Relaxed structures: HfY on amorphous HfO2

The learned potential PET-MAD made the oxide and the electrode by melting and quenching. DFT then relaxed the atoms toward forces of 0.1 eV/Å.

A periodic stack of oxide and electrode (Hf64O84Y22), relaxed in r2SCAN:
170
Lattice="10.5 0 0 0 10.5 0 0 0 26.1457" pbc="T T T"
Hf 8.12 5.598 0.129
Hf 2.855 1.962 0.185
O 1.084 6.293 0.294
O 4.321 8.531 0.412
Hf 6.058 2.992 0.486
O 7.974 3.706 0.845
Hf 5.197 10.318 0.794
O 3.539 6.222 1.02
Hf 5.473 6.886 0.977
O 6.824 9.122 1.158
O 9.425 8.359 1.31
O 1.605 8.587 1.445
O 9.587 5.57 1.545
O 2.121 0.565 1.6
O 4.599 1.816 1.556
O 1.964 3.226 1.595
Hf 10.326 3.689 1.713
Hf 10.484 10.154 1.675
O 7.292 6.293 1.949
O 5.289 4.435 2.094
Hf 0.343 7.037 2.24
O 10.181 1.656 2.309
Hf 3.241 4.766 2.418
O 6.818 2.288 2.624
O 4.717 10.164 2.746
Hf 7.693 8.274 2.803
O 8.655 10.19 2.793
O 5.483 7.59 2.862
O 1.159 5.261 2.978
Hf 2.84 9.43 3.244
Hf 1.609 1.823 3.333
Hf 6.965 4.399 3.263
Hf 5.054 1.684 3.628
O 8.913 3.58 3.573
O 0.882 10.216 3.613
Hf 8.45 1.438 3.719
O 3.284 3.136 3.833
O 9.378 7.585 3.892
O 1.51 7.823 3.971
O 3.747 5.828 4.075
O 3.197 0.673 4.383
Hf 0.351 4.175 4.629
O 6.893 5.864 4.642
O 6.672 0.903 4.691
O 5.654 3.505 4.662
O 6.991 8.598 4.707
Hf 5.338 7.257 4.849
O 3.727 8.6 4.978
O 0.663 2.272 5.116
Hf 0.039 9.039 5.219
O 9.172 0.4 5.382
O 9.548 5.28 5.601
Hf 3.932 4.077 5.696
Hf 2.5 6.915 5.703
O 1.917 4.895 5.789
Hf 8.271 6.792 5.85
Hf 7.277 10.088 6.22
Hf 3.429 0.1 6.434
O 4.393 6.055 6.373
O 1.363 10.073 6.355
O 0.718 7.516 6.497
O 8.874 8.639 6.462
O 3.642 2.247 6.588
O 5.347 10.317 6.848
Y 0.061 1.352 7.108
Y 0.245 5.408 7.607
O 8.528 6.202 7.789
Hf 4.403 6.658 8.438
Y 1.715 8.454 8.532
Y 8.57 8.281 8.735
Y 3.51 2.552 8.866
Y 7.659 4.49 9.082
Y 5.319 9.849 9.13
Hf 8.479 1.054 9.595
Hf 2.237 5.336 10.029
Hf 0.097 3.28 10.067
Y 1.068 0.427 10.63
Hf 5.007 4.974 10.892
Hf 6.525 7.525 11.275
Hf 3.52 7.535 11.353
Y 10.084 6.184 11.477
Y 6.065 1.631 11.704
Hf 8.707 9.473 11.805
Y 2.672 3.075 12.374
Hf 7.437 4.637 12.444
Hf 3.566 10.229 12.524
Y 9.256 1.925 12.689
Hf 0.907 8.556 12.983
Hf 5.328 6.454 13.652
Hf 6.29 9.458 13.721
Hf 2.424 6.019 13.932
Hf 8.323 7.31 14.121
Hf 1.51 0.768 14.298
Hf 5.283 3.517 14.412
Y 0.044 4.176 14.514
Hf 9.247 9.943 14.812
Hf 3.085 8.693 14.961
Hf 7.284 1.583 15.183
Hf 4.416 0.74 15.324
Hf 2.717 3.147 15.946
Y 7.729 4.75 16.044
Y 0.362 7.592 16.141
Y 4.22 6.143 16.669
Y 6.882 8.978 16.801
Y 9.967 1.724 17.053
Y 2.507 0.039 17.796
Y 5.54 2.828 17.755
Y 0.976 4.827 17.925
O 6.825 4.514 18.722
Hf 8.046 6.222 18.942
O 10.169 6.755 18.91
O 7.774 8.286 18.998
Y 9.816 9.192 19.317
O 2.887 1.029 19.728
O 5.383 9.875 19.937
Hf 1.14 2.131 19.962
O 5.211 2.697 19.988
O 1.216 4.306 20.159
O 6.339 6.51 20.266
O 9.727 1.922 20.357
Hf 5.96 4.465 20.667
Hf 6.568 8.504 20.706
Hf 4.617 0.96 20.783
Hf 0.378 6.239 20.791
O 8.902 5.655 20.907
O 8.491 10.072 21.007
O 10.455 8.149 21.329
O 7.467 3.472 21.49
O 2.356 6.375 21.493
Hf 8.378 1.588 21.775
O 2.477 9.441 21.799
O 1.964 2.292 21.933
O 6.436 1.029 21.958
Hf 2.346 4.252 22.002
O 4.412 4.361 22.125
O 5.032 8.104 22.177
O 7.657 8.068 22.402
O 0.32 5.04 22.616
Hf 8.602 4.75 22.695
Hf 3.058 7.816 22.712
Hf 9.403 9.196 22.679
O 4.149 0.956 22.779
O 0.158 0.345 23.007
Hf 2.279 0.317 23.212
O 9.227 2.869 23.226
O 6.693 5.5 23.176
Hf 6.243 7.467 23.725
O 8.252 0.511 23.8
Hf 5.89 0.93 23.954
O 2.56 4.377 24.019
O 1.72 6.936 24.118
Hf 4.744 4.58 24.247
O 6.024 2.902 24.429
O 4.376 6.686 24.354
O 2.662 9.18 24.382
O 9.313 8.536 24.519
O 6.247 9.45 24.518
Hf 10.072 1.635 24.608
O 9.202 5.492 24.57
Hf 0.774 5.239 24.698
O 1.581 1.411 24.867
O 4.21 0.751 25.37
O 7.107 7.325 25.614
Hf 8.038 9.519 25.627
O 0.107 3.393 25.737
O 4.058 3.543 25.908
O 6.071 5.094 25.898
Hf 2.541 7.681 25.876
O 9.616 0.359 26.121
O 6.72 0.992 26.092

A periodic stack of oxide and electrode (Hf64O84Y22), relaxed in r2SCAN:
170
Lattice="10.5 0 0 0 10.5 0 0 0 25.9397" pbc="T T T"
O 5.788 4.105 0.031
O 4.89 9.842 0.04
O 8.072 2.261 0.145
O 0.164 2.404 0.065
O 7.456 9.569 0.226
Hf 1.389 0.659 0.251
Hf 0.983 4.341 0.289
O 6.906 6.226 0.454
O 9.622 7.49 0.575
Hf 4.84 6.061 0.66
O 3.406 7.641 0.745
Hf 1.198 7.539 0.815
Hf 7.794 4.467 0.949
Hf 3.899 3.123 1.206
Hf 7.783 7.888 1.224
O 5.549 1.796 1.256
O 1.159 5.819 1.766
O 2.711 10.434 1.752
Hf 9.333 1.979 1.917
O 9.901 3.963 1.876
O 1.995 3.397 1.982
Hf 4.32 9.226 1.978
O 5.748 7.683 2.121
O 0.476 0.853 2.175
O 4.544 4.911 2.269
O 7.606 3.183 2.563
O 0.853 8.416 2.622
O 7.586 5.689 2.786
O 8.075 0.731 3.019
O 5.354 10.435 3.142
Hf 6.182 1.853 3.227
O 4.209 2.585 3.247
O 8.34 8.277 3.175
Hf 0.886 4.262 3.528
Hf 1.58 10.158 3.474
O 3.457 8.767 3.8
Hf 6.579 7.065 4.048
O 9.752 2.926 4.105
O 10.021 5.679 4.133
Hf 10.147 7.66 4.136
Hf 4.22 4.396 4.257
Hf 8.216 4.383 4.369
O 2.428 5.381 4.443
O 10.331 10.077 4.441
O 6.176 3.628 4.574
O 4.843 6.327 4.771
Hf 8.218 10.138 4.768
O 2.76 0.454 4.983
O 6.487 0.964 5.143
O 6.533 8.824 5.067
Hf 4.733 10.04 5.134
O 1.444 2.99 5.252
O 1.279 7.99 5.319
O 7.555 6.022 5.444
Hf 3.076 7.19 5.572
O 9.109 8.373 5.737
Hf 10.098 2.379 6.143
O 8.04 3.129 6.105
O 4.109 3.398 6.091
O 8.95 0.573 6.442
Hf 2.724 1.895 6.421
O 4.133 8.662 6.439
Hf 5.946 2.554 6.479
O 4.588 0.906 6.764
Y 0.335 9.483 6.838
O 0.967 1.18 7.175
Y 7.878 7.423 7.31
Y 8.252 4.152 8.063
Y 0.707 5.549 8.278
Y 4.606 9.947 8.585
Y 8.266 0.589 8.678
Y 4.855 6.006 8.922
Y 1.275 0.725 9.643
Hf 2.141 7.884 9.738
Hf 9.87 8.624 9.992
Hf 6.063 3.086 10.063
Hf 6.904 8.367 10.094
Hf 7.754 5.76 10.621
Y 9.434 3.121 11.095
Y 2.656 4.604 11.15
Hf 6.581 0.308 11.373
Y 4.379 8.408 12.026
Hf 10.473 6.193 12.05
Y 3.868 1.466 12.172
Hf 9.578 0.383 12.297
Hf 5.451 5.365 12.273
Hf 1.265 9.043 12.382
Hf 6.668 2.627 13.092
Y 8.049 8.059 13.097
Hf 8.235 4.895 13.53
Hf 0.95 3.895 13.61
Hf 2.572 6.4 14.036
Hf 1.522 1.012 14.181
Hf 4.091 3.966 14.555
Y 6.146 0.007 14.772
Hf 10.334 9.286 14.997
Hf 10.172 6.246 15.134
Hf 2.883 9.082 15.257
Y 9.161 1.845 15.355
Y 5.684 6.994 15.388
Y 6.956 4.078 16.477
Y 1.26 3.672 16.75
Y 4.174 1.709 17.042
Hf 3.48 5.779 17.112
Hf 1.313 0.186 17.25
Hf 1.065 7.659 17.341
Y 8.455 8.995 17.597
Y 4.055 8.767 18.244
O 4.296 2.447 19.14
Y 9.682 2.527 19.099
O 1.384 3.558 19.32
O 3.638 5.515 19.273
O 0.624 0.815 19.437
O 0.058 7.119 19.441
Hf 1.597 5.595 19.562
Hf 2.496 1.803 19.903
Hf 0.832 9.321 19.91
O 8.978 9.32 19.894
O 6.373 4.201 20.146
Hf 5.347 6.066 20.119
O 4.744 8.211 20.325
O 8.046 1.839 20.446
Hf 5.819 2.15 20.464
O 9.596 4.263 20.545
Hf 9.201 7.377 20.994
O 6.184 0.134 21.095
O 7.31 6.388 21.148
O 2.231 9.952 21.283
Hf 8.185 0.006 21.354
O 4.05 1.468 21.505
Hf 4.35 9.787 21.593
Hf 7.86 4.315 21.685
O 1.839 5.471 21.737
O 0.273 8.394 21.665
O 1.686 2.413 21.82
Hf 0.487 3.952 22.119
O 4.823 6.065 22.052
O 6.463 2.906 22.301
O 7.926 8.629 22.289
O 9.563 5.908 22.499
O 9.686 0.128 22.805
O 9.257 3.16 22.964
Hf 6.384 7.083 22.98
O 5.298 8.805 23.172
Hf 1.213 9.492 23.168
O 3.776 3.879 23.31
O 2.547 7.768 23.332
Hf 2.975 1.897 23.486
O 7.077 5.126 23.474
O 3.325 10.322 23.488
Hf 2.738 5.701 23.584
Hf 5.616 3.742 23.92
O 7.649 0.689 24.015
O 1.158 1.029 24.02
O 1.275 4.097 24
O 10.291 8.31 24.078
Hf 9.504 1.739 24.393
O 5.128 1.822 24.358
Hf 9.576 6.43 24.44
Hf 8.63 9.389 24.366
O 7.816 7.494 24.51
O 4.708 6.665 24.576
Hf 3.829 8.652 24.682
O 1.124 6.266 25.086
O 1.845 9.267 25.409
O 9.867 0.043 25.588
Hf 6.318 0.821 25.628
O 9.329 4.811 25.573
O 2.869 2.013 25.684
O 3.201 4.786 25.909

A periodic stack of oxide and electrode (Hf64O84Y22), relaxed in r2SCAN:
170
Lattice="10.5 0 0 0 10.5 0 0 0 25.4477" pbc="T T T"
Hf 3.505 9.428 0.011
Hf 0.549 1.733 0.087
Hf 8.902 9.525 0.083
Hf 5.816 2 0.304
Hf 5.678 7.051 0.294
O 2.215 0.716 0.588
O 10.186 8.203 0.844
O 4.762 0.353 0.945
O 7.197 8.846 0.884
O 1.665 5.895 1.174
O 7.21 5.954 1.262
O 2.067 8.621 1.325
O 7.295 1.122 1.512
O 9.599 5.067 1.515
O 4.325 5.56 1.639
O 9.8 0.061 1.745
O 2.636 3.429 1.664
O 4.776 8.369 1.69
O 0.045 2.57 1.819
O 5.067 2.708 2.048
Hf 0.874 4.406 2.322
Hf 3.164 7.128 2.343
Hf 3.283 1.322 2.447
Hf 6.296 9.85 2.463
Hf 0.383 9.007 2.654
Hf 8.84 1.638 2.802
Hf 8.191 5.574 3.019
O 9.248 7.628 3.171
O 1.758 0.195 3.291
Hf 4.298 4.147 3.252
O 8.348 3.5 3.459
O 4.631 10.495 3.477
O 6.129 5.146 3.557
O 2.446 5.21 3.597
O 1.584 7.684 3.641
O 7.708 0.425 3.995
O 10.271 5.076 3.967
O 3.273 2.531 4.088
O 4.167 7.336 4.167
O 6.533 8.564 4.188
O 10.224 1.871 4.48
O 10.283 9.554 4.656
Hf 1.223 6.252 4.996
O 7.869 6.292 4.952
Hf 8.806 8.111 5.053
Hf 4.541 9.164 5.059
Hf 1.149 0.484 5.24
Hf 5.812 6.362 5.187
Hf 9.534 3.517 5.326
O 4.555 4.579 5.423
O 2.852 9.917 5.79
O 7.693 2.683 5.988
O 0.83 4.308 6.011
Hf 7.434 0.614 6.061
O 10.22 7.056 6.081
Hf 2.824 3.863 6.432
O 5.577 10.495 6.354
O 1.921 1.893 6.589
O 2.424 6.046 6.581
O 5.015 7.824 6.628
O 8.135 9.288 6.661
Hf 6.009 3.592 6.791
O 6.386 5.615 6.997
O 4.285 2.658 7.353
Y 3.656 0.519 7.636
Y 0.032 5.524 7.849
Hf 8.625 2.762 8.245
Y 6.47 8.601 8.194
Y 3.6 6.761 8.261
Hf 0.896 1.966 8.407
Y 9.594 9.825 8.419
Hf 6.939 5.074 8.971
Hf 4.115 3.642 9.366
Y 6.495 1.479 9.832
Hf 1.761 9.263 10.341
Hf 1.364 4.099 10.6
Hf 4.678 9.675 10.688
Y 9.303 6.954 10.773
Hf 2.789 1.512 10.912
Y 9.903 1.326 11.101
Y 5.598 6.654 11.406
Hf 7.516 9.634 11.857
Y 7.675 3.825 11.976
Y 2.459 6.848 12.299
Hf 3.892 3.948 12.646
Hf 5.488 1.265 12.917
Hf 10.38 5.22 13.113
Y 0.183 9.038 13.142
Hf 3.059 9.997 13.151
Hf 1.151 2.529 13.266
Hf 8.187 1.417 14.098
Hf 5.702 8.935 14.179
Y 7.744 6.439 14.274
Hf 4.639 6.241 14.632
Hf 6.181 3.568 14.849
Hf 2.03 4.751 15.003
Hf 8.459 9.338 14.968
Hf 3.54 2.039 15.068
Hf 9.597 3.659 15.401
Y 0.717 0.605 15.763
Y 0.071 7.197 16.322
Y 3.444 8.559 16.566
Y 6.079 0.779 16.704
Y 6.697 7.946 17.315
Y 4.293 4.578 17.459
O 1.055 0.814 17.945
Y 7.836 4.617 17.88
Hf 3.046 1.379 18.111
Y 9.054 1.328 18.302
Y 0.826 4.007 18.397
O 0.501 7.716 18.443
O 3.15 9.721 18.598
O 7.314 10.374 18.766
O 4.943 1.159 18.937
O 2.871 3.207 18.969
Hf 1.145 9.56 19.101
O 9.562 5.246 19.32
O 7.749 2.846 19.499
O 5.199 4.165 19.515
Hf 5.064 9.648 19.551
O 10.378 2.563 19.742
O 6.524 8.143 19.799
O 9.864 10.34 19.846
O 1.827 5.438 19.972
Hf 5.975 6.155 20.079
Hf 0.301 6.758 20.221
Hf 5.954 2.329 20.355
O 1.847 0.395 20.622
Hf 3.318 4.282 20.737
Hf 8.033 9.624 20.66
O 9.191 7.931 20.938
O 1.44 8.347 20.915
Hf 8.612 4.329 20.957
O 6.211 0.333 21.086
Hf 0.079 1.322 21.279
O 4.218 9.232 21.451
O 4.243 2.524 21.589
O 7.342 5.909 21.617
O 4.783 5.356 21.73
O 10.124 5.675 21.872
O 8.749 0.701 21.954
O 6.949 3.155 22.039
O 1.972 3.614 22.107
O 9.793 2.999 22.226
Hf 2.388 9.641 22.195
O 7.225 8.733 22.44
Hf 8.691 7.161 22.819
O 1.33 0.944 23.013
Hf 5.697 9.91 22.95
Hf 6.244 4.873 23.145
Hf 3.034 2.173 23.248
Hf 0.428 4.444 23.385
Hf 8.295 2.223 23.509
O 3.796 0.248 23.55
O 9.507 8.629 23.868
O 6.616 0.913 24.043
O 1.972 5.68 24.034
O 2.077 8.731 24.013
O 7.223 6.466 24.213
O 9.979 6.111 24.391
O 5.132 8.608 24.432
O 4.302 2.969 24.632
O 1.715 3.172 24.605
O 4.93 5.512 24.576
O 9.402 0.868 24.709
O 9.711 3.384 24.763
O 7.044 3.497 24.854
Hf 1.155 7.306 25.133
Hf 8.461 5.043 25.3
Hf 3.22 4.778 25.438
